Relaxed structures from a DFT study of randomly placed Sc vacancies in Al3Sc (Pm-3m); 2.9 per 100 lattice sites, or 12% of the Sc sites

They can include metastable forms, forms that only their symmetry keeps from distorting, and reference structures, such as a clean host or a free molecule. Many lattices were held, and may come from another functional. Learned potentials proposed many of the starting structures, and made any amorphous part.

A periodic cell (156 Al and 46 Sc atoms), relaxed in PBEsol with the lattice free:
202
Lattice="0.0021 8.1097 -12.159 0.0084 12.1732 8.1119 16.259 0.0089 0.0032" pbc="T T T"
Al 2.022 8.106 -10.133
Al 6.093 8.115 -10.124
Al 10.175 8.124 -10.119
Al 14.243 8.118 -10.127
Al 0.004 10.145 -10.12
Al 4.06 10.137 -10.13
Al 8.133 10.151 -10.12
Al 12.207 10.198 -10.072
Al 2.034 6.068 -8.074
Al 6.072 6.088 -8.078
Al 10.162 6.087 -8.101
Al 14.262 6.073 -8.098
Sc 0.021 8.096 -8.082
Sc 4.048 8.093 -8.104
Sc 8.117 8.107 -8.089
Sc 12.218 8.085 -8.106
Al 2.044 10.126 -8.088
Al 6.083 10.126 -8.085
Al 10.216 10.19 -8.099
Al 14.19 10.193 -8.097
Sc 0.028 12.162 -8.093
Sc 4.061 12.179 -8.096
Sc 8.112 12.156 -8.095
Al 10.225 14.145 -8.103
Al 14.188 14.159 -8.09
Al 8.118 6.09 -6.053
Al 12.211 6.081 -6.066
Al 10.176 8.126 -6.085
Al 14.233 8.121 -6.073
Al 8.132 10.144 -6.07
Al 12.204 10.202 -6.126
Al 16.26 10.152 -6.073
Al 2.031 12.173 -6.053
Al 6.094 12.162 -6.06
Al 10.226 12.172 -6.126
Al 14.186 12.19 -6.12
Al 4.058 14.211 -6.065
Al 8.151 14.189 -6.084
Al 12.217 14.157 -6.121
Al 6.11 16.23 -6.076
Al 10.188 16.219 -6.085
Al 2.052 4.071 -5.953
Al 6.014 4.077 -5.995
Al 14.286 4.052 -6.021
Al 0.022 6.017 -5.979
Al 4.051 6.064 -5.95
Al 2.1 8.093 -5.976
Al 6.015 8.092 -5.989
Al 4.063 10.085 -6.014
Al 16.249 14.257 -6.022
Al 1.976 16.229 -6.019
Al 14.284 16.224 -6.02
Sc 8.162 4.04 -4.064
Sc 12.18 4.056 -4.056
Al 6.028 6.085 -4.054
Al 10.164 6.091 -4.053
Sc 8.165 8.142 -4.05
Al 14.277 6.046 -4.049
Al 2.059 6.064 -4.049
Sc 12.199 8.125 -4.044
Sc 16.221 8.17 -4.044
Al 2.081 10.102 -4.048
Al 6.053 10.101 -4.049
Al 10.189 10.169 -4.045
Al 14.206 10.18 -4.042
Sc 4.065 12.189 -4.048
Sc 8.14 12.171 -4.046
Sc 12.205 12.181 -4.04
Sc 16.259 12.168 -4.044
Al 6.107 14.198 -4.043
Al 10.192 14.183 -4.042
Al 1.969 14.257 -4.044
Al 14.284 14.254 -4.04
Sc 4.082 16.231 -4.043
Sc 8.158 16.211 -4.041
Sc 12.194 16.225 -4.037
Al 1.984 18.216 -4.047
Al 14.297 18.211 -4.043
Al 6.107 18.264 -4.045
Al 10.178 18.261 -4.045
Al 2.056 4.071 -2.153
Al 4.053 6.066 -2.155
Al 0.024 2.111 -2.12
Al 4.043 2.111 -2.114
Al 6.02 4.075 -2.115
Al 14.29 4.061 -2.088
Al 0.02 6.016 -2.124
Al 8.119 6.087 -2.051
Al 2.103 8.095 -2.122
Al 6.019 8.095 -2.111
Al 4.063 10.093 -2.083
Al 16.257 14.258 -2.054
Al 1.978 16.234 -2.064
Al 14.295 16.227 -2.063
Al 0.013 18.214 -2.061
Al 8.12 2.039 -2.038
Al 12.209 2.037 -2.037
Al 10.161 4.056 -2.023
Al 12.206 6.082 -2.031
Al 10.174 8.124 -2.012
Al 14.232 8.121 -2.016
Al 8.131 10.143 -2.022
Al 12.204 10.204 -1.961
Al 16.261 10.158 -2.01
Al 2.031 12.184 -2.035
Al 6.09 12.171 -2.028
Al 10.222 12.176 -1.962
Al 14.192 12.195 -1.962
Al 4.055 14.212 -2.022
Al 8.142 14.194 -2.003
Al 12.221 14.153 -1.958
Al 6.105 16.232 -2.01
Al 10.184 16.219 -2.002
Al 4.056 18.255 -2.019
Al 8.138 18.262 -2.012
Al 12.225 18.252 -2.031
Sc 0.004 0.039 -0.006
Sc 4.053 0.017 -0.013
Sc 8.129 0.023 0.004
Sc 12.209 0.015 -0.003
Al 6.082 2.042 -0.015
Al 10.172 2.044 0.01
Al 2.033 2.052 -0.022
Al 14.236 2.057 -0.001
Sc 0.015 4.064 -0.006
Sc 4.069 4.058 0.003
Sc 8.114 4.066 -0.012
Sc 12.201 4.06 -0.008
Al 2.046 6.072 -0.038
Al 6.078 6.086 -0.023
Al 10.17 6.078 0.01
Al 14.238 6.07 -0.004
Sc 0.013 8.087 -0.012
Sc 4.058 8.102 -0.01
Sc 8.126 8.096 -0.003
Sc 12.208 8.091 0
Al 2.044 10.135 -0.012
Al 6.085 10.131 -0.013
Al 10.21 10.187 0.003
Al 14.193 10.196 0.006
Sc 0.04 12.183 0.012
Sc 4.051 12.194 0.005
Sc 8.1 12.17 0.005
Al 2.028 14.236 0.022
Al 6.087 14.216 0.022
Al 10.22 14.154 0.008
Al 14.208 14.171 0.015
Sc 0.022 16.243 0.029
Sc 4.071 16.234 0.002
Sc 8.122 16.246 0.026
Sc 12.215 16.248 0.009
Al 2.032 4.06 2.021
Al 6.097 4.059 2.024
Al 4.065 6.087 2.017
Al 8.138 6.074 2.033
Al 16.257 6.082 2.033
Al 2.033 8.11 2.017
Al 6.101 8.11 2.018
Al 10.184 8.112 2.025
Al 14.218 8.117 2.024
Al 4.063 10.146 2.02
Al 8.139 10.148 2.016
Al 12.207 10.201 1.963
Al 16.259 10.159 2.014
Al 6.085 12.181 2.038
Al 10.222 12.172 1.971
Al 14.193 12.19 1.976
Al 12.219 14.148 1.976
Al 8.131 14.201 2.028
Al 10.182 16.224 2.019
Al 10.213 4.062 2.082
Al 14.183 4.066 2.086
Al 12.202 6.032 2.091
Al 2.038 12.186 2.051
Al 0.024 14.275 2.11
Al 4.048 14.279 2.114
Sc 8.146 8.129 4.044
Sc 16.254 8.138 4.036
Al 10.18 10.154 4.048
Sc 8.136 12.173 4.05
Al 10.183 14.184 4.047
Al 14.282 14.246 4.048
Al 2.02 6.101 4.064
Al 6.104 6.09 4.055
Sc 4.069 8.123 4.057
Sc 12.203 8.135 4.052
Al 2.023 10.138 4.061
Al 6.106 10.146 4.054
Al 14.235 10.149 4.055
Sc 4.068 12.142 4.067
Sc 12.213 12.163 4.072
Sc 16.262 12.164 4.055
Al 2.04 14.275 4.059
Al 6.049 14.253 4.057
Al 4.058 10.142 6.097
Al 8.144 10.149 6.084
Al 12.217 10.137 6.096
Al 16.26 10.108 6.141
Al 2.027 12.186 6.071
Al 6.094 12.189 6.076
Al 10.173 12.178 6.085
Al 14.259 12.185 6.083

A periodic cell (156 Al and 46 Sc atoms), relaxed in PBEsol with the lattice free:
202
Lattice="-12.171 -8.1135 -4.0631 -8.1155 4.0683 12.1708 -4.0722 12.1893 -8.1184" pbc="T T T"
Al -14.294 4.093 -10.083
Al -12.213 6.103 -10.13
Al -14.27 2.095 -8.117
Sc -12.176 4.07 -8.119
Al -14.314 6.098 -8.125
Al -10.157 6.104 -8.117
Sc -12.181 8.136 -8.127
Sc -8.109 8.131 -8.101
Al -6.087 10.176 -8.108
Al -14.296 4.091 -6.164
Al -16.252 6.085 -6.166
Al -14.301 8.111 -6.178
Al -12.191 -2.029 -6.099
Al -14.231 0.003 -6.1
Al -10.153 0.005 -6.091
Al -12.196 2.047 -6.099
Al -8.113 2.045 -6.076
Al -16.247 2.103 -6.117
Al -18.252 4.095 -6.1
Al -10.156 4.072 -6.086
Al -12.203 6.109 -6.112
Al -8.109 6.094 -6.072
Al -10.156 8.134 -6.088
Al -6.072 8.135 -6.064
Al -8.111 10.177 -6.076
Al -4.07 10.211 -6.039
Al -6.023 12.209 -6.02
Sc -12.181 -4.037 -4.068
Al -10.161 -2.032 -4.052
Sc -12.196 0.008 -4.078
Sc -8.12 0 -4.051
Al -14.232 2.037 -4.055
Al -10.154 2.038 -4.065
Al -6.029 2.092 -4.053
Sc -12.202 4.074 -4.065
Sc -8.126 4.074 -4.055
Al -18.318 6.038 -4.086
Al -2.094 6.046 -4.05
Al -14.238 6.107 -4.081
Al -10.154 6.109 -4.061
Sc -16.261 8.142 -4.068
Sc -12.185 8.139 -4.07
Sc -8.117 8.141 -4.054
Al -10.143 10.17 -4.052
Al -6.049 10.232 -4.051
Sc -8.14 12.19 -4.072
Al -14.214 -2.029 -4.035
Sc -16.235 -0.004 -4.037
Al -18.302 2.099 -4.043
Sc -16.225 4.067 -4.039
Al -6.038 6.055 -4.048
Sc -4.081 8.145 -4.038
Al -4.056 2.089 -2.07
Al -18.326 4.064 -2.087
Al -6.027 4.068 -2.063
Al -2.087 4.067 -2.069
Al -20.308 6.057 -2.102
Al -16.259 6.095 -2.056
Al -4.061 6.052 -2.053
Al -18.295 8.129 -2.064
Al -16.254 10.166 -2.051
Al -12.169 -6.085 -1.96
Al -10.228 -4.07 -1.958
Al -6.087 -4.058 -2.032
Al -12.177 -2.055 -1.971
Al -8.128 -2.034 -2.023
Al -18.225 0.021 -1.967
Al -14.249 0.008 -1.962
Al -10.159 0.006 -2.028
Al -6.072 0.02 -2.035
Al -16.247 1.987 -1.979
Al -12.187 2.03 -2.029
Al -8.098 2.054 -2.036
Al -14.218 4.065 -2.026
Al -10.147 4.078 -2.032
Al -12.181 6.108 -2.037
Al -8.105 6.1 -2.031
Al -14.216 8.134 -2.045
Al -10.139 8.143 -2.02
Al -6.083 8.144 -2.019
Al -12.175 10.17 -2.026
Al -8.117 10.232 -1.977
Al -10.109 12.199 -1.983
Al -8.123 14.153 -1.993
Al -14.122 -4.071 -1.935
Al -16.231 -1.977 -1.941
Al -14.109 -6.105 0.007
Sc -16.227 -4.077 -0.005
Al -10.195 -2.068 -0.008
Al -14.189 -2.032 -0.006
Al -6.084 -2.022 -0.001
Sc -12.145 0.039 0.007
Sc -8.111 0.014 -0.016
Sc -4.054 0.024 0.022
Al -18.235 2.005 -0.018
Al -14.253 1.994 -0.008
Al -2.015 2.045 0.008
Al -10.128 2.056 0.007
Al -6.08 2.06 0.006
Sc -20.322 4.077 0.022
Sc -16.241 4.085 -0.019
Sc -12.174 4.072 -0.008
Sc -8.108 4.084 -0.001
Sc -4.045 4.061 0.043
Al -22.329 6.114 -0.011
Al -18.296 6.096 -0.018
Al -14.209 6.103 -0.008
Al -10.135 6.099 0.003
Al -6.073 6.093 0.033
Sc -16.258 8.124 -0.023
Sc -12.175 8.128 0.008
Sc -8.104 8.123 -0.009
Sc -20.314 8.153 -0.002
Al -18.28 10.169 -0.012
Al -14.214 10.164 -0.014
Al -10.097 10.216 -0.003
Sc -12.202 12.196 -0.011
Al -10.112 14.182 -0.027
Al -14.125 -4.096 1.924
Al -16.228 -1.99 1.923
Al -18.224 0.007 1.941
Al -14.246 0.009 1.947
Al -12.177 -2.067 1.953
Al -8.124 -2.036 2.011
Al -10.141 0.013 2.025
Al -6.095 0.012 2.034
Al -20.301 2.029 2.021
Al -16.238 1.989 1.958
Al -12.173 2.042 2.024
Al -22.352 4.084 2.044
Al -18.26 4.071 2.008
Al -14.217 4.065 2.01
Al -20.315 6.122 2.029
Al -16.243 6.104 2.021
Al -12.168 6.091 2.035
Al -18.28 8.139 2.019
Al -14.212 8.136 2.023
Al -10.127 8.138 2.024
Al -16.241 10.169 2.021
Al -12.173 10.18 2.015
Al -8.117 10.207 1.98
Al -14.21 12.203 2.024
Al -10.105 12.198 1.968
Al -12.172 14.217 2.005
Al -4.049 2.04 2.062
Al -8.113 2.09 2.076
Al -10.091 4.072 2.081
Al -6.132 4.069 2.099
Al -8.112 6.062 2.096
Sc -16.217 -4.053 4.01
Al -18.261 -2.027 4.002
Al -14.205 -2.029 4.007
Al -10.159 -2.036 4.036
Sc -20.283 0.016 4.046
Sc -16.24 -0.013 4.028
Sc -12.176 0.005 4.045
Sc -8.118 -0.022 4.045
Al -18.254 2.033 4.035
Al -14.219 2.027 4.033
Sc -20.291 4.067 4.04
Sc -12.199 4.062 4.039
Sc -12.168 8.148 4.032
Al -10.095 2.086 4.052
Al -6.132 2.073 4.067
Sc -16.226 4.086 4.058
Al -18.271 6.105 4.053
Al -14.193 6.117 4.058
Al -10.106 6.06 4.063
Al -6.098 6.092 4.056
Sc -16.244 8.137 4.055
Sc -8.143 8.148 4.058
Al -14.197 10.16 4.066
Al -10.158 10.17 4.055
Sc -12.183 12.201 4.051
Al -8.113 2.085 6.028
Al -10.097 4.078 6.025
Al -6.131 4.054 6.013
Al -8.13 6.058 6.018
Al -18.242 -4.057 6.053
Al -20.299 -2.002 6.063
Al -16.233 -2.029 6.062
Al -18.265 0.011 6.073
Al -14.209 0.001 6.067
Al -10.134 0.013 6.06
Al -16.237 2.038 6.072
Al -12.166 2.051 6.061
Al -14.194 4.08 6.09
Al -12.165 6.147 6.125
Al -14.149 8.139 6.139
Al -10.201 8.128 6.135
Al -12.182 10.124 6.138
Al -18.286 -2.015 8.119
Sc -16.246 0.002 8.117
Sc -12.162 0.021 8.094
Al -14.204 2.043 8.108
Al -10.13 2.055 8.091
Sc -12.171 4.06 8.108
Sc -8.111 4.08 8.109
Al -10.196 6.149 8.098
Al -12.168 2.046 10.145
Al -10.155 4.086 10.131
Sc -8.11 4.06 12.129

A periodic cell (156 Al and 46 Sc atoms), relaxed in PBEsol with the lattice free:
202
Lattice="-4.0617 12.1778 0.0023 -0.0015 -0.0035 -16.2281 -16.2353 -4.0555 -0.0023" pbc="T T T"
Sc -16.225 0.005 -16.226
Sc -12.2 0 -16.224
Al -8.089 -1.938 -14.295
Al -10.091 -0.001 -14.259
Al -6.063 0.012 -14.317
Al -2.11 0.016 -14.279
Al -8.095 1.957 -14.295
Al -4.077 2.001 -14.318
Al -6.015 4.03 -14.31
Al -2.126 4.035 -14.282
Al -4.072 6.038 -14.258
Al -8.142 10.227 -14.287
Al -16.264 -2.034 -14.223
Al -12.162 -2.018 -14.214
Al -14.212 -0.001 -14.195
Al -16.26 2.021 -14.21
Al -12.165 2.022 -14.212
Al -10.134 4.041 -14.218
Al -18.285 4.054 -14.212
Al -14.202 4.054 -14.203
Al -16.234 6.095 -14.201
Al -12.17 6.092 -14.208
Al -8.112 6.076 -14.219
Al -18.273 8.124 -14.199
Al -14.19 8.142 -14.221
Al -10.148 8.139 -14.235
Al -6.097 8.123 -14.227
Al -4.081 10.156 -14.208
Al -14.222 -2.017 -12.169
Al -10.129 -2.016 -12.191
Sc -16.255 -0.008 -12.196
Sc -12.176 -0.001 -12.174
Sc -8.11 0.011 -12.169
Sc -4.05 0.004 -12.151
Sc -0.019 0.009 -12.183
Al -14.223 2.015 -12.166
Al -10.134 2.018 -12.189
Al -6.076 2.016 -12.21
Al -2.052 2.037 -12.19
Sc -12.177 4.042 -12.173
Sc -8.103 4.043 -12.198
Sc -4.076 4.048 -12.18
Sc -16.248 4.051 -12.18
Al -18.271 6.094 -12.176
Al -14.204 6.091 -12.18
Al -10.146 6.084 -12.183
Al -6.084 6.075 -12.194
Al -2.044 6.065 -12.182
Sc -16.233 8.137 -12.172
Sc -12.165 8.133 -12.19
Sc -8.124 8.119 -12.2
Sc -4.065 8.118 -12.173
Al -10.146 10.173 -12.197
Al -6.106 10.16 -12.188
Al -6.091 4.054 -10.153
Al -16.246 -1.974 -10.097
Al -12.182 -2.019 -10.135
Al -14.265 -0.002 -10.095
Al -10.148 0 -10.144
Al -6.086 0.002 -10.144
Al -2.023 0.008 -10.135
Al -16.246 1.972 -10.095
Al -12.183 2.018 -10.131
Al -8.11 2.031 -10.147
Al -4.059 2.04 -10.136
Al -18.264 4.047 -10.137
Al -14.214 4.046 -10.132
Al -10.144 4.056 -10.146
Al -1.995 4.055 -10.098
Al -16.239 6.092 -10.146
Al -12.169 6.086 -10.143
Al -8.122 6.087 -10.149
Al -4.063 6.079 -10.138
Al -18.281 8.134 -10.137
Al -14.201 8.128 -10.142
Al -10.147 8.117 -10.143
Al -6.097 8.118 -10.145
Al -12.173 10.145 -10.145
Al -8.121 10.146 -10.143
Al -4.069 10.15 -10.147
Al -14.263 -1.974 -8.112
Al -10.137 -2.023 -8.098
Sc -12.17 -0.001 -8.116
Sc -8.109 -0.013 -8.115
Sc -4.06 -0.002 -8.112
Al -18.222 1.976 -8.11
Al -14.26 1.975 -8.109
Al -10.136 2.019 -8.096
Al -6.1 2.018 -8.1
Al -1.988 2.081 -8.111
Sc -16.245 4.069 -8.113
Sc -12.158 4.06 -8.092
Sc -8.115 4.057 -8.113
Sc -4.095 4.062 -8.093
Al -18.27 6.092 -8.11
Al -14.201 6.088 -8.104
Al -10.134 6.092 -8.091
Al -6.104 6.101 -8.096
Sc -16.228 8.122 -8.103
Sc -12.174 8.116 -8.108
Sc -8.13 8.125 -8.105
Sc -4.062 8.117 -8.113
Al -10.148 10.145 -8.081
Al -6.104 10.138 -8.096
Sc -4.074 12.156 -8.104
Al -16.243 -1.976 -6.129
Al -12.173 -2.007 -6.083
Al -14.263 0 -6.134
Al -2.028 0.004 -6.084
Al -16.245 1.974 -6.13
Al -12.169 2.01 -6.08
Al -4.065 2.029 -6.08
Al -18.268 4.047 -6.088
Al -14.217 4.046 -6.089
Al -10.12 4.05 -6.051
Al -1.994 4.058 -6.119
Al -16.239 6.092 -6.077
Al -12.157 6.098 -6.064
Al -4.075 6.085 -6.069
Al -18.282 8.135 -6.086
Al -14.187 8.138 -6.066
Al -4.077 10.139 -6.064
Al -8.106 -1.984 -6.015
Al -10.096 0 -6.03
Al -6.13 -0.005 -6.015
Al -8.116 1.975 -6.022
Al -6.11 4.053 -6.049
Al -8.116 6.129 -6.021
Al -10.095 8.124 -5.999
Al -6.146 8.112 -6.02
Al -8.123 10.105 -6.012
Al -14.221 -2.02 -4.062
Sc -12.189 0.001 -4.061
Sc -4.029 0.028 -4.084
Al -14.22 2.022 -4.062
Sc -12.172 4.041 -4.055
Al -18.275 6.098 -4.051
Sc -16.229 8.143 -4.056
Al -10.062 -1.942 -4.031
Sc -16.252 -0.005 -4.032
Sc -0.025 0.009 -4.041
Al -6.15 1.936 -4.008
Al -10.068 1.952 -4.031
Al -2.047 2.043 -4.039
Sc -8.093 4.04 -4.027
Sc -4.082 4.034 -4.044
Sc -16.253 4.05 -4.047
Al -14.203 6.092 -4.049
Al -10.091 6.131 -4.05
Al -6.126 6.113 -4.033
Al -2.051 6.057 -4.039
Sc -12.172 8.125 -4.039
Sc -4.057 8.117 -4.05
Al -6.158 10.108 -4.047
Al -10.15 10.193 -4.026
Al -8.102 6.131 -2.075
Al -10.077 8.148 -2.098
Al -6.159 8.115 -2.074
Al -16.26 -2.029 -2.007
Al -12.159 -2.002 -2.032
Al -8.079 -1.897 -2.013
Al -14.208 0.002 -2.033
Al -10.066 0.002 -2.026
Al -6.075 0.011 -1.978
Al -2.123 0.02 -1.957
Al -8.092 1.909 -1.993
Al -16.257 2.022 -2.017
Al -12.16 2.011 -2.032
Al -10.111 4.041 -2.041
Al -18.29 4.056 -2.017
Al -14.204 4.056 -2.031
Al -4.083 6.037 -1.976
Al -16.235 6.097 -2.031
Al -12.159 6.103 -2.043
Al -18.271 8.127 -2.033
Al -14.178 8.15 -2.028
Al -4.094 10.147 -2.031
Al -8.138 10.181 -2.031
Al -4.079 2.002 -1.914
Al -6.019 4.026 -1.93
Al -2.126 4.036 -1.939
Al -14.208 -2.032 -0.007
Al -10.065 -1.941 -0.029
Al -14.204 2.04 -0.005
Al -10.072 1.953 -0.025
Al -6.078 1.968 -0.019
Al -2.112 2.021 0.001
Sc -16.241 4.066 0
Sc -12.15 4.065 -0.024
Sc -8.135 4.079 -0.002
Al -6.046 6.048 -0.018
Al -2.091 6.045 -0.001
Al -18.27 6.091 -0.006
Al -14.199 6.098 -0.009
Al -10.133 6.107 -0.022
Sc -16.223 8.133 -0.012
Sc -12.167 8.114 -0.01
Sc -8.128 8.115 -0.006
Sc -4.072 8.141 -0.001
Al -6.167 10.194 -0.011
Al -10.151 10.257 -0.036
Sc -4.061 12.158 -0.009
